Computed properties of NaAlPoTe (Ima2)

NaAlPoTe was built from NaAlPo2 (I4/mcm; itself a constructed crystal) by replacing 50% of the Po by Te in an ordered pattern.

How was it computed?
Our DFT code relaxed the cell in r2SCAN, with our DFT code's soft PAW datasets, plane waves to 600 eV, Gaussian smearing of 0.02 eV. That geometry also served for the hybrid HSE06 (VASP). A copy was also relaxed with PBEsol (our DFT code).

Computing times, on virtual CPUs of a shared Intel Xeon server
Method | k-points | One run
r2SCAN (our DFT code) | 4×4×4 | 2.2 min on 1 CPU
PBEsol (our DFT code) | 4×4×4 | 95 s on 1 CPU
r2SCAN+D3(BJ)-ATM (our DFT code) | 4×4×4 | 57 s on 1 CPU
SCAN+rVV10 (VASP) | 4×4×4 | not given
HSE06 (VASP) | 3×3×3 | not given
M06-HF (VASP) | 3×3×3 | not given
One run is the wall time to compute the 8-atom cell from scratch, at fixed geometry with those k-points, plus any analysis of its bands, orbitals and charges, which differs between methods.

Spin-orbit coupling is left out of the properties listed below, though the crystal holds Te. Spin-orbit coupling splits the 6p bands of Po by 2 eV or more, so the gaps, masses and densities of states of a method without it are rough.

What does the calculation predict?
Method | Band gap (eV) | Formation energy (eV/atom) | Volume per atom (Å³) | Mean static permittivity
r2SCAN | 1.52 | −0.711 | 30.66 | 20.1
HSE06 | 1.76 | n/a | n/a | n/a
PBEsol | 0.99 | −0.543 | 29.11 | n/a

In r2SCAN the gap is direct; the valence edge is mainly Po p and Te p. M06-HF typically makes a semiconductor's gap 4.5 eV too wide. The hybrid M06-HF in the program VASP disagrees on the band gap, giving 6.31 eV.

What is known of its stability?
At 0 K, r2SCAN finds no imaginary vibration at the zone centre, though PBEsol finds almost no stiffness against one strain. Its r2SCAN energy of mixing from NaAlPo2 and NaAlTe2 in the I4/mcm structure is +3 meV/atom.

Where are the atoms?
The crystal is orthorhombic (Ima2). Its primitive cell in extended XYZ format, in Å:
8
Lattice="-4.2223 4.1801 3.4748 4.2223 -4.1801 3.4748 4.2223 4.1801 -3.4748" pbc="T T T"
Na 4.216 4.18 -1.737
Na 4.216 4.18 1.737
Al 0.031 4.18 1.737
Al 4.253 0 1.737
Te 1.445 5.603 0
Te 1.445 2.757 3.475
Po 2.753 -1.491 3.475
Po 2.753 1.491 0